Relaxed crystal structures

Gd2NiO4 (I4/mmm), relaxed in r2SCAN+U+rVV10:
{"group": "I4/mmm", "cell": {"a": 3.783, "c": 11.891}, "sites": [["Gd", "4e", 0, 0, 0.3645], ["Ni", "2a", 0, 0, 0], ["O", "4c", 0, 0.5, 0], ["O", "4e", 0, 0, 0.1801]]}

Hg2NiTeO6 (R-3), relaxed in r2SCAN+U+rVV10:
{"group": "R-3", "cell": {"a": 5.479, "c": 13.557}, "sites": [["Hg", "6c", 0, 0, 0.2499], ["Ni", "3a", 0, 0, 0], ["Te", "3b", 0, 0, 0.5], ["O", "18f", 0.0163, 0.4135, 0.2484]]}
